Relaxed surfaces of Co18Ge3Ag20 (P-3)

Miller indices refer to the conventional cell with roughly a = 5.0 Å, c = 27.3 Å. A slab's termination, or an adsorbate's site, needn't be the most stable one. Unless it was free, the lattice is the bulk crystal's, which may come from another functional.

A (0001) slab (20 Ag, 18 Co and 3 Ge atoms, net moment 32.2 μB), relaxed in r2SCAN with the first 29 atoms held:
41
Lattice="4.9809 0 0 -2.4905 4.3136 0 0 0 39.458" pbc="T T F"
Ag -0.829 1.442 11.998
Ag 1.656 2.874 11.998
Ag -0.827 4.311 11.998
Ag 3.327 0.007 14.387
Ag 0.833 1.429 14.387
Ag 3.311 2.877 14.387
Ge 0 2.876 16.73
Co 1.276 0.686 16.902
Co 3.749 0.762 16.902
Co 2.446 2.866 16.902
Co 0.011 1.425 18.922
Co 2.49 1.438 18.91
Co -1.262 3.592 18.922
Co 1.251 3.611 18.922
Co 0 0 20.934
Co 2.49 0 20.934
Co -1.245 2.157 20.934
Co 1.245 2.157 20.934
Co 1.239 0.703 22.946
Co 3.753 0.722 22.946
Co 2.48 2.889 22.946
Co 0 2.876 22.958
Co 0.044 1.448 24.966
Co -1.259 3.552 24.966
Co 1.214 3.628 24.966
Ge 2.49 1.438 25.138
Ag -0.821 1.436 27.482
Ag 1.657 2.885 27.482
Ag -0.836 4.306 27.482
Ag 2.49 1.438 7.188
Ag 0 2.876 7.191
Ge 0 0 7.26
Ag 3.333 0 9.608
Ag 0.824 1.427 9.608
Ag -1.666 2.886 9.608
Ag 3.319 0.002 29.857
Ag 0.833 1.438 29.857
Ag 3.32 2.873 29.857
Ag 1.661 0 32.241
Ag -0.83 1.439 32.241
Ag 1.66 2.875 32.241
